Relaxed surfaces of Sm9As8Si2 (R-3m)

Miller indices refer to the conventional cell with roughly a = 4.2 Å, c = 94.2 Å. A slab's termination, or an adsorbate's site, needn't be the most stable one. Unless it was free, the lattice is the bulk crystal's, which may come from another functional.

A (0001) slab with Si2 beyond the crystal's formula (As8Si4Sm9), relaxed in r2SCAN:
21
Lattice="4.1721 0 0 -2.086 3.6131 0 0 0 47.5779" pbc="T T F"
Si 0 0 7.432
Si 0 2.409 8.08
Sm 2.086 1.204 10.049
As 0 0 11.71
Sm 0 2.409 13.448
As 2.086 1.204 15.16
Sm 0 0 16.89
As 0 2.409 18.611
Sm 2.086 1.204 20.338
As 0 0 22.063
Sm 0 2.409 23.789
As 2.086 1.204 25.515
Sm 0 0 27.24
As 0 2.409 28.966
Sm 2.086 1.204 30.688
As 0 0 32.418
Sm 0 2.409 34.13
As 2.086 1.204 35.868
Sm 0 0 37.528
Si 0 2.409 39.498
Si 2.086 1.204 40.145

A (0001) slab with Si2Sm2 beyond the crystal's formula (As8Si4Sm11), relaxed in r2SCAN:
23
Lattice="4.1721 0 0 -2.086 3.6131 0 0 0 51.4562" pbc="T T F"
Sm 0 0 8.052
Si 0 2.409 9.775
Si 2.086 1.204 10.012
Sm 0 0 11.959
As 0 2.409 13.669
Sm 2.086 1.204 15.39
As 0 0 17.105
Sm 0 2.409 18.838
As 2.086 1.204 20.554
Sm 0 0 22.284
As 0 2.409 24.003
Sm 2.086 1.204 25.728
As 0 0 27.453
Sm 0 2.409 29.173
As 2.086 1.204 30.903
Sm 0 0 32.618
As 0 2.409 34.351
Sm 2.086 1.204 36.066
As 0 0 37.788
Sm 0 2.409 39.497
Si 2.086 1.204 41.444
Si 0 0 41.681
Sm 0 2.409 43.404

A (0001) slab with Si4Sm2 beyond the crystal's formula (As16Si8Sm20), relaxed in r2SCAN:
44
Lattice="4.1721 0 0 0 7.2263 0 0 0 51.4562" pbc="T T F"
Sm 0 7.217 8.083
Si 0 2.463 9.435
Si 2.086 6.009 9.677
Si 0 4.828 9.979
Si 2.086 1.181 10.054
Sm 0 0.012 11.969
Sm 2.086 3.618 11.952
As 0 2.421 13.637
As 2.086 6.021 13.659
Sm 2.086 1.209 15.386
Sm 0 4.822 15.378
As 0 0.006 17.092
As 2.086 3.615 17.097
Sm 0 2.412 18.83
Sm 2.086 6.024 18.831
As 2.086 1.206 20.549
As 0 4.82 20.547
Sm 0 0.001 22.279
Sm 2.086 3.614 22.28
As 0 2.41 24.001
As 2.086 6.022 24.002
Sm 2.086 1.204 25.728
Sm 0 4.818 25.728
As 2.086 3.613 27.455
As 0 7.225 27.455
Sm 0 2.407 29.177
Sm 2.086 6.021 29.176
As 2.086 1.203 30.907
As 0 4.815 30.909
Sm 2.086 3.611 32.625
Sm 0 7.223 32.626
As 0 2.403 34.364
As 2.086 6.02 34.359
Sm 2.086 1.199 36.07
Sm 0 4.813 36.078
As 2.086 3.614 37.797
As 0 7.214 37.819
Sm 0 2.396 39.487
Sm 2.086 6.017 39.504
Si 2.086 1.228 41.403
Si 0 4.807 41.477
Si 2.086 3.626 41.78
Si 0 7.172 42.021
Sm 0 2.418 43.373

A (0001) slab with As16Sm16 beyond the crystal's formula (As32Si4Sm34), relaxed in r2SCAN:
70
Lattice="4.1721 0 0 0 7.2263 0 0 0 74.7972" pbc="T T F"
Sm 0 0.13 8.102
As 2.086 6.036 9.331
As 0 2.415 9.447
Sm 0 4.787 11.134
Sm 2.086 1.255 11.192
As 2.086 3.647 12.865
As 0 7.216 12.889
Sm 0 2.419 14.624
Sm 2.086 6.038 14.606
As 2.086 1.222 16.328
As 0 4.825 16.337
Sm 0 0.01 18.065
Sm 2.086 3.627 18.063
As 0 2.418 19.788
As 2.086 6.035 19.783
Sm 2.086 1.215 21.512
Sm 0 4.827 21.514
As 0 0.008 23.239
As 2.086 3.624 23.236
Sm 0 2.417 24.963
Sm 2.086 6.031 24.962
As 2.086 1.212 26.689
As 0 4.824 26.691
Sm 0 0.006 28.413
Sm 2.086 3.62 28.413
As 0 2.413 30.143
As 2.086 6.027 30.142
Sm 2.086 1.209 31.866
Sm 0 4.822 31.866
As 0 0.003 33.586
As 2.086 3.616 33.586
Sm 0 2.412 35.297
Sm 2.086 6.026 35.297
Si 2.086 1.204 37.236
Si 0 4.818 37.236
Si 0 0 37.561
Si 2.086 3.613 37.561
Sm 0 2.405 39.5
Sm 2.086 6.018 39.5
As 2.086 1.202 41.211
As 0 4.815 41.212
Sm 2.086 3.609 42.931
Sm 0 7.222 42.931
As 0 2.403 44.655
As 2.086 6.017 44.654
Sm 2.086 1.198 46.384
Sm 0 4.811 46.384
As 2.086 3.607 48.106
As 0 7.218 48.108
Sm 0 2.4 49.835
Sm 2.086 6.014 49.834
As 2.086 1.196 51.558
As 0 4.807 51.561
Sm 2.086 3.603 53.283
Sm 0 7.215 53.285
As 0 2.395 55.015
As 2.086 6.013 55.009
Sm 2.086 1.194 56.732
Sm 0 4.803 56.734
As 2.086 3.606 58.46
As 0 7.209 58.469
Sm 0 2.393 60.191
Sm 2.086 6.012 60.173
As 2.086 1.215 61.909
As 0 4.784 61.932
Sm 0 7.175 63.605
Sm 2.086 3.644 63.663
As 2.086 6.016 65.35
As 0 2.395 65.467
Sm 2.086 1.074 66.695
